Relaxed surfaces of TaP (I41md)

Miller indices refer to the conventional cell with roughly a = 3.3 Å, c = 11.4 Å. A slab's termination, or an adsorbate's site, needn't be the most stable one. Unless it was free, the lattice is the bulk crystal's, which may come from another functional.

A (001) slab (4 P and 4 Ta atoms), relaxed in RPBE with the first 5 atoms held:
8
Lattice="3.3515 0 0 0 3.3515 0 0 0 24.4561" pbc="T T F"
P 0 1.676 6.167
Ta 1.676 0 7.139
P 1.676 1.676 9.068
Ta 0 0 10.021
P 1.676 0 11.935
Ta 0 1.676 12.899
P 0 0 14.833
Ta 1.676 1.676 15.649

A (001) slab with CO added as an adsorbate (1 C, 1 O, 16 P and 16 Ta atoms), relaxed in RPBE with the first 20 atoms held:
34
Lattice="6.703 0 0 0 6.703 0 0 0 24.4561" pbc="T T F"
P 0 1.676 6.167
P 3.352 1.676 6.167
P 0 5.027 6.167
P 3.352 5.027 6.167
Ta 1.676 0 7.139
Ta 5.027 0 7.139
Ta 1.676 3.352 7.139
Ta 5.027 3.352 7.139
P 1.676 1.676 9.068
P 5.027 1.676 9.068
P 1.676 5.027 9.068
P 5.027 5.027 9.068
Ta 0 0 10.021
Ta 3.352 0 10.021
Ta 0 3.352 10.021
Ta 3.352 3.352 10.021
P 1.676 0 11.935
P 5.027 0 11.935
P 1.676 3.352 11.935
P 5.027 3.352 11.935
Ta 0.001 1.719 12.853
Ta 0.001 4.984 12.853
Ta 3.349 1.683 12.952
Ta 3.349 5.02 12.952
P 0.034 0 14.539
P 6.699 3.352 14.844
P 3.365 0 14.862
P 3.349 3.352 15.038
Ta 1.592 1.595 15.679
Ta 5.139 1.552 15.663
Ta 1.592 5.108 15.679
Ta 5.139 5.151 15.663
C 6.531 0 16.582
O 1.094 0 17.175

A (001) slab with CO added as an adsorbate (1 C, 1 O, 16 P and 16 Ta atoms), relaxed in RPBE with the first 20 atoms held:
34
Lattice="6.703 0 0 0 6.703 0 0 0 24.4561" pbc="T T F"
P 0 1.676 6.167
P 3.352 1.676 6.167
P 0 5.027 6.167
P 3.352 5.027 6.167
Ta 1.676 0 7.139
Ta 5.027 0 7.139
Ta 1.676 3.352 7.139
Ta 5.027 3.352 7.139
P 1.676 1.676 9.068
P 5.027 1.676 9.068
P 1.676 5.027 9.068
P 5.027 5.027 9.068
Ta 0 0 10.021
Ta 3.352 0 10.021
Ta 0 3.352 10.021
Ta 3.352 3.352 10.021
P 1.676 0 11.935
P 5.027 0 11.935
P 1.676 3.352 11.935
P 5.027 3.352 11.935
Ta 3.352 1.676 12.891
Ta 6.7 1.676 12.901
Ta 3.352 5.027 12.873
Ta 6.698 5.027 12.921
P 3.357 3.397 14.779
P 3.361 6.658 14.778
P 0.003 0.033 14.882
P 0.006 3.319 14.882
Ta 1.689 5.03 15.643
Ta 5.039 5.025 15.55
Ta 1.781 1.674 15.675
Ta 4.936 1.679 15.726
C 3.109 1.666 17.2
O 4.228 1.661 17.789
